Relaxed structures from a DFT study of Ru(EtCp)(dmpd) adsorbed on Ru(0001) precovered with 3.8 NH per nm²

They can include metastable forms and reference structures, such as a clean host or a free molecule. Learned potentials proposed many of the starting structures, and made any amorphous part.

A slab (C14H26N6Ru101), relaxed in rev-vdW-DF2 with the first 50 atoms held:
147
Lattice="13.5531 0 0 -6.7765 11.7373 0 0 0 27.5" pbc="T T F"
Ru 0 1.565 6
Ru 2.711 1.565 6
Ru 5.421 1.565 6
Ru 8.132 1.565 6
Ru 10.842 1.565 6
Ru -1.355 3.912 6
Ru 1.355 3.912 6
Ru 4.066 3.912 6
Ru 6.777 3.912 6
Ru 9.487 3.912 6
Ru -2.711 6.26 6
Ru 0 6.26 6
Ru 2.711 6.26 6
Ru 5.421 6.26 6
Ru 8.132 6.26 6
Ru -4.066 8.607 6
Ru -1.355 8.607 6
Ru 1.355 8.607 6
Ru 4.066 8.607 6
Ru 6.776 8.607 6
Ru -5.421 10.955 6
Ru -2.711 10.955 6
Ru 0 10.955 6
Ru 2.711 10.955 6
Ru 5.421 10.955 6
Ru 1.355 0.782 8.138
Ru 4.066 0.782 8.138
Ru 6.777 0.782 8.138
Ru 9.487 0.782 8.138
Ru 12.198 0.782 8.138
Ru 0 3.13 8.138
Ru 2.711 3.13 8.138
Ru 5.421 3.13 8.138
Ru 8.132 3.13 8.138
Ru 10.843 3.13 8.138
Ru -1.355 5.477 8.138
Ru 1.355 5.477 8.138
Ru 4.066 5.477 8.138
Ru 6.777 5.477 8.138
Ru 9.487 5.477 8.138
Ru -2.711 7.825 8.138
Ru 0 7.825 8.138
Ru 2.711 7.825 8.138
Ru 5.421 7.825 8.138
Ru 8.132 7.825 8.138
Ru -4.066 10.172 8.138
Ru -1.355 10.172 8.138
Ru 1.355 10.172 8.138
Ru 4.066 10.172 8.138
Ru 6.777 10.172 8.138
Ru -2.718 6.254 10.226
Ru 2.72 6.269 10.247
Ru 6.776 8.608 10.242
Ru 0.001 1.556 10.28
Ru 2.717 1.558 10.256
Ru 5.425 1.556 10.252
Ru 8.128 1.552 10.272
Ru 10.839 1.557 10.274
Ru -1.355 3.922 10.286
Ru 1.358 3.917 10.28
Ru 4.073 3.909 10.307
Ru 6.773 3.907 10.271
Ru 9.498 3.93 10.275
Ru -0.004 6.26 10.298
Ru 5.419 6.257 10.276
Ru 8.15 6.263 10.282
Ru -4.07 8.589 10.289
Ru -1.362 8.588 10.278
Ru 1.37 8.608 10.257
Ru 4.059 8.593 10.31
Ru -5.428 10.958 10.284
Ru -2.714 10.98 10.275
Ru 0.014 10.959 10.27
Ru 2.703 10.952 10.275
Ru 5.437 10.957 10.273
Ru 12.235 0.751 12.332
Ru -0.022 3.175 12.332
Ru 8.166 3.174 12.345
Ru 6.783 5.425 12.336
Ru -4.01 10.152 12.328
Ru -1.405 10.15 12.318
Ru 4.067 10.191 12.324
Ru 1.282 0.747 12.417
Ru 6.807 0.74 12.383
Ru 9.491 0.746 12.374
Ru 2.68 3.139 12.386
Ru 10.87 3.095 12.363
Ru 5.455 3.217 12.424
Ru 1.299 5.399 12.419
Ru 4.138 5.439 12.416
Ru -1.267 5.462 12.415
Ru 9.427 5.499 12.401
Ru -0.023 7.846 12.382
Ru 5.407 7.814 12.393
Ru 8.133 7.824 12.391
Ru -2.706 7.926 12.412
Ru 1.344 10.238 12.395
Ru 6.769 10.248 12.416
Ru 4.074 0.748 12.48
Ru 2.746 7.835 12.492
N 2.627 1.561 13.64
N 5.513 1.598 13.633
N 2.727 6.155 13.63
N -2.696 6.297 13.584
N 6.771 8.641 13.621
N 1.305 8.683 13.644
C 9.378 2.468 14.251
H 8.396 3.065 14.264
H -2.698 6.4 14.606
H 6.77 8.647 14.647
H 2.624 1.587 14.666
H 5.519 1.63 14.659
C 10.634 3.101 14.709
H 10.806 4.174 14.74
H 2.712 6.117 14.655
H 1.257 8.669 14.669
H 8.578 0.374 14.754
C 9.414 1.074 14.761
H -0.075 2.006 15.181
H -0.476 4.434 15.449
C 10.657 0.916 15.489
C 11.398 2.132 15.459
H 8.268 5.559 15.692
H 4.223 11.718 15.93
C -0.769 2.342 15.981
H 6.871 3.634 15.976
C -0.446 3.79 16.344
Ru 9.406 2.413 16.506
H -0.6 1.668 16.838
C 7.43 3.272 16.849
H 0.567 3.868 16.765
C 8.566 5.55 16.754
H 9.594 5.937 16.834
H -1.16 4.186 17.084
C 8.434 4.165 17.34
H 7.898 6.249 17.284
H 6.838 2.651 17.52
C 8.815 1.3 18.246
C 9.438 3.719 18.262
H 9.223 0.289 18.36
H 7.745 1.349 18.447
H 10.221 4.445 18.506
C 9.703 2.36 18.636
H 11.388 1.071 19.017
H 11.78 2.81 19.113
C 11.009 2.056 19.325
H 10.858 2.019 20.417

A slab (C14H26N6Ru101), relaxed in rev-vdW-DF2 with the first 50 atoms held:
147
Lattice="13.5531 0 0 -6.7765 11.7373 0 0 0 27.5" pbc="T T F"
Ru 0 1.565 6
Ru 2.711 1.565 6
Ru 5.421 1.565 6
Ru 8.132 1.565 6
Ru 10.842 1.565 6
Ru -1.355 3.912 6
Ru 1.355 3.912 6
Ru 4.066 3.912 6
Ru 6.777 3.912 6
Ru 9.487 3.912 6
Ru -2.711 6.26 6
Ru 0 6.26 6
Ru 2.711 6.26 6
Ru 5.421 6.26 6
Ru 8.132 6.26 6
Ru -4.066 8.607 6
Ru -1.355 8.607 6
Ru 1.355 8.607 6
Ru 4.066 8.607 6
Ru 6.776 8.607 6
Ru -5.421 10.955 6
Ru -2.711 10.955 6
Ru 0 10.955 6
Ru 2.711 10.955 6
Ru 5.421 10.955 6
Ru 1.355 0.782 8.138
Ru 4.066 0.782 8.138
Ru 6.777 0.782 8.138
Ru 9.487 0.782 8.138
Ru 12.198 0.782 8.138
Ru 0 3.13 8.138
Ru 2.711 3.13 8.138
Ru 5.421 3.13 8.138
Ru 8.132 3.13 8.138
Ru 10.843 3.13 8.138
Ru -1.355 5.477 8.138
Ru 1.355 5.477 8.138
Ru 4.066 5.477 8.138
Ru 6.777 5.477 8.138
Ru 9.487 5.477 8.138
Ru -2.711 7.825 8.138
Ru 0 7.825 8.138
Ru 2.711 7.825 8.138
Ru 5.421 7.825 8.138
Ru 8.132 7.825 8.138
Ru -4.066 10.172 8.138
Ru -1.355 10.172 8.138
Ru 1.355 10.172 8.138
Ru 4.066 10.172 8.138
Ru 6.777 10.172 8.138
Ru 2.712 1.563 10.246
Ru 8.13 6.245 10.248
Ru 0 6.261 10.246
Ru 0 10.959 10.231
Ru 5.423 10.957 10.23
Ru 0 1.541 10.291
Ru 5.423 1.544 10.285
Ru 8.122 1.554 10.278
Ru 10.862 1.56 10.281
Ru -1.361 3.927 10.27
Ru 1.369 3.921 10.292
Ru 4.06 3.914 10.287
Ru 6.787 3.936 10.285
Ru 9.491 3.915 10.277
Ru -2.709 6.243 10.295
Ru 2.711 6.241 10.294
Ru 5.43 6.25 10.258
Ru -4.074 8.6 10.262
Ru -1.334 8.619 10.291
Ru 1.342 8.619 10.289
Ru 4.077 8.625 10.281
Ru 6.78 8.61 10.301
Ru 2.714 10.947 10.303
Ru -5.434 10.951 10.28
Ru -2.692 10.959 10.287
Ru 9.498 0.822 12.324
Ru -0.048 3.092 12.324
Ru 5.478 3.105 12.332
Ru 10.861 3.131 12.344
Ru -2.699 7.884 12.324
Ru 2.715 7.888 12.329
Ru -4.061 10.111 12.334
Ru 1.356 0.776 12.391
Ru 4.071 0.782 12.387
Ru 6.769 0.856 12.398
Ru 12.211 0.866 12.421
Ru 8.124 3.07 12.351
Ru 2.71 3.207 12.416
Ru -1.426 5.431 12.419
Ru 1.427 5.432 12.425
Ru 3.994 5.437 12.419
Ru 9.561 5.441 12.408
Ru 0.002 7.823 12.393
Ru 5.392 7.83 12.382
Ru 8.162 7.921 12.415
Ru -1.427 10.135 12.419
Ru 1.431 10.12 12.423
Ru 3.995 10.12 12.424
Ru 6.842 10.14 12.418
Ru 6.773 5.462 12.462
N 2.713 1.601 13.623
N 0 6.217 13.601
N 5.332 6.263 13.65
N 8.225 6.296 13.61
N 0.006 10.96 13.566
N 5.412 10.962 13.582
H 2.702 1.608 14.649
H -0.003 6.209 14.627
H 8.238 6.364 14.634
H -0.01 11.002 14.592
H 5.417 10.957 14.608
H 5.308 6.314 14.675
H 8.182 3.755 14.781
H 9.709 0.78 14.883
H 5.48 3.726 15.032
H 10.48 3.15 15.112
C 7.589 2.951 15.232
C 6.163 2.952 15.39
C 9.542 1.323 15.848
C 8.117 1.777 15.861
H 11.596 2.04 15.92
C 10.573 2.442 15.955
C 5.785 1.768 16.105
H 4.773 1.441 16.331
C 7.003 1.056 16.405
H 9.694 0.57 16.64
H 7.124 6.387 16.552
H 7.071 0.114 16.949
H 10.444 3.012 16.889
H 8.815 5.983 16.992
Ru 7.005 2.999 17.42
C 7.804 6.167 17.39
H 5.274 5.262 17.495
H 7.845 7.076 18.013
C 5.885 4.682 18.197
C 7.283 4.999 18.192
H 9.293 4.414 18.697
C 8.24 4.143 18.831
H 10.072 2.24 19.114
H 5.355 4.442 19.118
C 7.987 2.832 19.347
H 8.937 0.898 19.426
C 6.647 2.323 19.437
H 6.574 1.243 19.608
C 9.167 1.947 19.663
H 5.859 2.883 19.94
H 9.391 1.994 20.742

A slab (C14H26N6Ru101), relaxed in rev-vdW-DF2 with the first 50 atoms held:
147
Lattice="13.5531 0 0 -6.7765 11.7373 0 0 0 27.5" pbc="T T F"
Ru 0 1.565 6
Ru 2.711 1.565 6
Ru 5.421 1.565 6
Ru 8.132 1.565 6
Ru 10.842 1.565 6
Ru -1.355 3.912 6
Ru 1.355 3.912 6
Ru 4.066 3.912 6
Ru 6.777 3.912 6
Ru 9.487 3.912 6
Ru -2.711 6.26 6
Ru 0 6.26 6
Ru 2.711 6.26 6
Ru 5.421 6.26 6
Ru 8.132 6.26 6
Ru -4.066 8.607 6
Ru -1.355 8.607 6
Ru 1.355 8.607 6
Ru 4.066 8.607 6
Ru 6.776 8.607 6
Ru -5.421 10.955 6
Ru -2.711 10.955 6
Ru 0 10.955 6
Ru 2.711 10.955 6
Ru 5.421 10.955 6
Ru 1.355 0.782 8.138
Ru 4.066 0.782 8.138
Ru 6.777 0.782 8.138
Ru 9.487 0.782 8.138
Ru 12.198 0.782 8.138
Ru 0 3.13 8.138
Ru 2.711 3.13 8.138
Ru 5.421 3.13 8.138
Ru 8.132 3.13 8.138
Ru 10.843 3.13 8.138
Ru -1.355 5.477 8.138
Ru 1.355 5.477 8.138
Ru 4.066 5.477 8.138
Ru 6.777 5.477 8.138
Ru 9.487 5.477 8.138
Ru -2.711 7.825 8.138
Ru 0 7.825 8.138
Ru 2.711 7.825 8.138
Ru 5.421 7.825 8.138
Ru 8.132 7.825 8.138
Ru -4.066 10.172 8.138
Ru -1.355 10.172 8.138
Ru 1.355 10.172 8.138
Ru 4.066 10.172 8.138
Ru 6.777 10.172 8.138
Ru 5.432 1.576 10.248
Ru -1.347 8.596 10.25
Ru -0.001 1.563 10.265
Ru 2.71 1.57 10.295
Ru 8.131 1.555 10.261
Ru 10.838 1.572 10.275
Ru -1.353 3.904 10.276
Ru 1.36 3.904 10.274
Ru 4.081 3.909 10.259
Ru 6.755 3.897 10.295
Ru 9.499 3.917 10.264
Ru -2.711 6.258 10.26
Ru -0.007 6.282 10.293
Ru 2.723 6.258 10.288
Ru 5.423 6.263 10.294
Ru 8.138 6.263 10.266
Ru -4.066 8.607 10.297
Ru 1.351 8.601 10.26
Ru 4.065 8.599 10.291
Ru 6.772 8.618 10.254
Ru 2.706 10.949 10.283
Ru -5.43 10.951 10.252
Ru -2.715 10.951 10.266
Ru 0.011 10.951 10.28
Ru 5.447 10.954 10.293
Ru 12.188 0.781 12.33
Ru 0.038 3.134 12.337
Ru 8.158 3.164 12.35
Ru 6.813 5.446 12.33
Ru -1.33 5.451 12.33
Ru 1.301 5.468 12.327
Ru 9.472 5.534 12.321
Ru 4.096 10.207 12.325
Ru 4.094 0.745 12.378
Ru 6.802 0.724 12.386
Ru 9.502 0.741 12.364
Ru 1.363 0.86 12.414
Ru 2.616 3.109 12.416
Ru 10.859 3.147 12.366
Ru 4.067 5.56 12.417
Ru -2.778 7.787 12.415
Ru 2.785 7.784 12.416
Ru 5.355 7.778 12.417
Ru 8.193 7.754 12.412
Ru -4.04 10.211 12.385
Ru -1.396 10.172 12.376
Ru 1.374 10.249 12.404
Ru 5.447 3.133 12.485
Ru 0.004 7.793 12.485
Ru 6.751 10.19 12.491
N 3.985 3.973 13.616
N 6.766 8.506 13.623
N -1.444 8.61 13.645
N 1.453 8.644 13.625
N 5.466 1.48 13.664
N -5.372 11.034 13.651
C 9.352 2.572 14.248
H 8.333 3.122 14.248
H 3.937 3.974 14.641
H 6.788 8.463 14.648
H 8.666 0.439 14.747
H 5.436 1.444 14.689
C 10.565 3.281 14.712
H 10.675 4.365 14.734
H -1.465 8.644 14.67
H 1.472 8.671 14.65
H -5.329 11.029 14.677
C 9.455 1.192 14.777
H -0.084 2.344 15.194
H -0.626 4.747 15.434
C 10.705 1.104 15.503
C 11.381 2.358 15.467
H 7.948 5.541 15.599
H 6.739 3.508 15.925
H 11.095 0.193 15.954
C -0.801 2.647 15.988
C -0.557 4.114 16.335
Ru 9.359 2.534 16.501
H 0.453 4.251 16.748
C 8.252 5.589 16.658
H 9.244 6.061 16.708
C 7.317 3.223 16.815
H -0.598 1.994 16.853
H -1.289 4.479 17.072
H 7.53 6.245 17.173
C 8.235 4.216 17.286
H 6.773 2.573 17.499
C 9.266 3.884 18.226
C 8.858 1.419 18.265
H 9.354 0.452 18.408
H 7.787 1.378 18.461
H 9.981 4.682 18.454
C 9.645 2.564 18.635
H 11.433 1.436 19.058
H 11.67 3.205 19.12
C 10.966 2.39 19.342
H 10.807 2.362 20.433

A slab (C14H26N6Ru101), relaxed in rev-vdW-DF2 with the first 50 atoms held:
147
Lattice="13.5531 0 0 -6.7765 11.7373 0 0 0 27.5" pbc="T T F"
Ru 0 1.565 6
Ru 2.711 1.565 6
Ru 5.421 1.565 6
Ru 8.132 1.565 6
Ru 10.842 1.565 6
Ru -1.355 3.912 6
Ru 1.355 3.912 6
Ru 4.066 3.912 6
Ru 6.777 3.912 6
Ru 9.487 3.912 6
Ru -2.711 6.26 6
Ru 0 6.26 6
Ru 2.711 6.26 6
Ru 5.421 6.26 6
Ru 8.132 6.26 6
Ru -4.066 8.607 6
Ru -1.355 8.607 6
Ru 1.355 8.607 6
Ru 4.066 8.607 6
Ru 6.776 8.607 6
Ru -5.421 10.955 6
Ru -2.711 10.955 6
Ru 0 10.955 6
Ru 2.711 10.955 6
Ru 5.421 10.955 6
Ru 1.355 0.782 8.138
Ru 4.066 0.782 8.138
Ru 6.777 0.782 8.138
Ru 9.487 0.782 8.138
Ru 12.198 0.782 8.138
Ru 0 3.13 8.138
Ru 2.711 3.13 8.138
Ru 5.421 3.13 8.138
Ru 8.132 3.13 8.138
Ru 10.843 3.13 8.138
Ru -1.355 5.477 8.138
Ru 1.355 5.477 8.138
Ru 4.066 5.477 8.138
Ru 6.777 5.477 8.138
Ru 9.487 5.477 8.138
Ru -2.711 7.825 8.138
Ru 0 7.825 8.138
Ru 2.711 7.825 8.138
Ru 5.421 7.825 8.138
Ru 8.132 7.825 8.138
Ru -4.066 10.172 8.138
Ru -1.355 10.172 8.138
Ru 1.355 10.172 8.138
Ru 4.066 10.172 8.138
Ru 6.777 10.172 8.138
Ru 5.43 1.555 10.249
Ru -2.714 6.256 10.242
Ru 2.712 6.261 10.234
Ru 6.772 8.604 10.246
Ru 8.126 1.549 10.275
Ru 0 1.555 10.277
Ru 2.72 1.559 10.251
Ru 10.84 1.556 10.276
Ru -1.354 3.922 10.287
Ru 1.359 3.925 10.284
Ru 4.071 3.913 10.307
Ru 6.775 3.912 10.275
Ru 9.496 3.925 10.27
Ru 5.414 6.249 10.274
Ru 0.006 6.255 10.289
Ru 8.149 6.276 10.3
Ru -4.064 8.604 10.263
Ru -1.368 8.591 10.28
Ru 1.374 8.604 10.283
Ru 4.064 8.594 10.3
Ru -5.418 10.957 10.287
Ru -2.706 10.978 10.28
Ru 0.011 10.963 10.257
Ru 2.708 10.954 10.267
Ru 5.423 10.959 10.271
Ru 12.243 0.765 12.33
Ru -0.012 3.165 12.331
Ru 8.159 3.166 12.343
Ru 6.786 5.436 12.341
Ru -0.01 7.876 12.325
Ru -1.315 10.145 12.32
Ru 1.336 10.149 12.334
Ru 4.023 10.163 12.33
Ru 1.29 0.747 12.417
Ru 6.788 0.747 12.374
Ru 9.486 0.751 12.37
Ru 2.679 3.135 12.385
Ru 10.87 3.089 12.362
Ru 5.45 3.226 12.423
Ru -1.271 5.449 12.41
Ru 1.289 5.424 12.419
Ru 4.139 5.445 12.417
Ru 9.446 5.469 12.397
Ru 5.421 7.822 12.379
Ru 2.714 7.91 12.418
Ru -4.028 10.196 12.378
Ru 6.738 10.257 12.416
Ru 4.047 0.754 12.482
Ru 8.11 7.843 12.489
Ru -2.681 7.856 12.47
N 5.496 1.6 13.625
N -2.671 6.197 13.627
N 2.706 6.264 13.574
N 2.615 1.576 13.659
N -4.03 8.692 13.686
N 6.679 8.671 13.659
C 9.362 2.397 14.253
H 8.385 2.995 14.273
H 2.709 6.267 14.6
C 9.397 0.993 14.741
H 2.606 1.593 14.685
H 5.489 1.634 14.652
C 10.623 3.019 14.711
H -2.689 6.27 14.652
H -4.048 8.713 14.712
H 6.668 8.706 14.684
H 8.554 0.302 14.75
H 10.8 4.09 14.751
H -0.085 1.912 15.14
C 11.391 2.036 15.441
C 10.646 0.822 15.459
H -0.486 4.337 15.472
H 8.395 5.527 15.837
H 4.212 11.615 15.881
C -0.771 2.231 15.954
H 6.932 3.65 16.047
C -0.44 3.67 16.349
Ru 9.419 2.308 16.512
H -0.597 1.538 16.794
H 0.581 3.736 16.752
C 7.48 3.231 16.901
C 8.711 5.462 16.891
H 9.758 5.795 16.97
H -1.138 4.047 17.113
C 8.523 4.06 17.421
H 6.866 2.609 17.549
H 8.085 6.168 17.463
C 8.788 1.147 18.209
H 9.153 0.116 18.276
C 9.513 3.535 18.317
H 7.722 1.234 18.416
C 9.722 2.152 18.634
H 10.328 4.217 18.586
H 11.353 0.777 18.946
H 11.822 2.494 19.102
C 11.021 1.766 19.296
H 10.88 1.694 20.387

A slab (C14H26N6Ru101), relaxed in rev-vdW-DF2 with the first 50 atoms held:
147
Lattice="13.5531 0 0 -6.7765 11.7373 0 0 0 27.5" pbc="T T F"
Ru 0 1.565 6
Ru 2.711 1.565 6
Ru 5.421 1.565 6
Ru 8.132 1.565 6
Ru 10.842 1.565 6
Ru -1.355 3.912 6
Ru 1.355 3.912 6
Ru 4.066 3.912 6
Ru 6.777 3.912 6
Ru 9.487 3.912 6
Ru -2.711 6.26 6
Ru 0 6.26 6
Ru 2.711 6.26 6
Ru 5.421 6.26 6
Ru 8.132 6.26 6
Ru -4.066 8.607 6
Ru -1.355 8.607 6
Ru 1.355 8.607 6
Ru 4.066 8.607 6
Ru 6.776 8.607 6
Ru -5.421 10.955 6
Ru -2.711 10.955 6
Ru 0 10.955 6
Ru 2.711 10.955 6
Ru 5.421 10.955 6
Ru 1.355 0.782 8.138
Ru 4.066 0.782 8.138
Ru 6.777 0.782 8.138
Ru 9.487 0.782 8.138
Ru 12.198 0.782 8.138
Ru 0 3.13 8.138
Ru 2.711 3.13 8.138
Ru 5.421 3.13 8.138
Ru 8.132 3.13 8.138
Ru 10.843 3.13 8.138
Ru -1.355 5.477 8.138
Ru 1.355 5.477 8.138
Ru 4.066 5.477 8.138
Ru 6.777 5.477 8.138
Ru 9.487 5.477 8.138
Ru -2.711 7.825 8.138
Ru 0 7.825 8.138
Ru 2.711 7.825 8.138
Ru 5.421 7.825 8.138
Ru 8.132 7.825 8.138
Ru -4.066 10.172 8.138
Ru -1.355 10.172 8.138
Ru 1.355 10.172 8.138
Ru 4.066 10.172 8.138
Ru 6.777 10.172 8.138
Ru 10.846 1.567 10.239
Ru 6.778 3.91 10.226
Ru -2.712 6.256 10.237
Ru 2.716 6.254 10.237
Ru 6.782 8.607 10.239
Ru -0.001 10.959 10.238
Ru -0.001 1.554 10.281
Ru 2.707 1.559 10.263
Ru 5.428 1.568 10.29
Ru 8.128 1.559 10.287
Ru -1.356 3.914 10.286
Ru 1.362 3.921 10.276
Ru 4.075 3.918 10.289
Ru 9.493 3.916 10.281
Ru 0.002 6.24 10.301
Ru 5.416 6.253 10.285
Ru 8.14 6.262 10.283
Ru -4.063 8.6 10.287
Ru -1.367 8.616 10.301
Ru 1.369 8.616 10.298
Ru 4.067 8.593 10.281
Ru -5.43 10.954 10.28
Ru -2.697 10.953 10.277
Ru 2.7 10.96 10.28
Ru 5.437 10.962 10.298
Ru 1.347 0.772 12.345
Ru 4.027 0.823 12.334
Ru 2.728 3.072 12.334
Ru 0.05 3.171 12.338
Ru 0.001 7.824 12.321
Ru 4.01 10.138 12.329
Ru -4.005 10.19 12.338
Ru 12.274 0.74 12.425
Ru 6.79 0.782 12.399
Ru 9.493 0.791 12.384
Ru 5.365 3.096 12.412
Ru 8.135 3.126 12.377
Ru 10.832 3.127 12.388
Ru -1.287 5.423 12.42
Ru 1.281 5.427 12.423
Ru 4.069 5.492 12.396
Ru 6.777 5.474 12.38
Ru 9.495 5.481 12.393
Ru 5.431 7.82 12.385
Ru 8.124 7.814 12.389
Ru -2.72 7.905 12.42
Ru 2.723 7.907 12.417
Ru -1.436 10.126 12.423
Ru 1.436 10.137 12.418
Ru 6.78 10.253 12.423
N 10.882 1.542 13.627
N 6.758 3.895 13.607
N -2.666 6.281 13.611
N 2.663 6.284 13.602
N 6.775 8.647 13.629
N -0.003 10.902 13.596
H -2.662 6.289 14.637
H 2.643 6.301 14.628
H -0.006 10.902 14.623
H 10.87 1.551 14.654
H 6.805 3.882 14.654
H 6.762 8.653 14.656
H 7.815 6.369 15.255
H 8.566 2.356 15.37
H 5.251 5.599 15.44
H 6.845 1.775 15.581
H 9.677 3.774 15.611
H 5.192 2.321 16.11
C 8.904 3.136 16.055
C 7.29 6.149 16.186
C 5.929 5.729 16.284
C 6.26 2.281 16.353
Ru 7.233 4.11 17.069
C 9.003 2.929 17.467
C 7.837 6.19 17.51
C 6.578 2.159 17.742
H 10.678 4.266 17.71
C 5.634 5.506 17.67
H 8.851 6.487 17.773
H 4.673 5.192 18.075
C 7.911 2.384 18.221
C 10.213 3.415 18.228
H 10.971 2.615 18.28
H 4.533 2.325 18.405
C 6.815 5.791 18.44
C 5.49 1.922 18.762
H 5.35 0.839 18.916
H 8.041 2.364 19.308
H 9.967 3.718 19.256
H 5.726 2.376 19.736
C 6.92 5.811 19.936
H 7.244 7.961 20.123
H 7.943 5.533 20.235
H 5.541 7.474 20.248
H 6.248 5.046 20.36
C 6.568 7.188 20.516
H 6.649 7.187 21.613
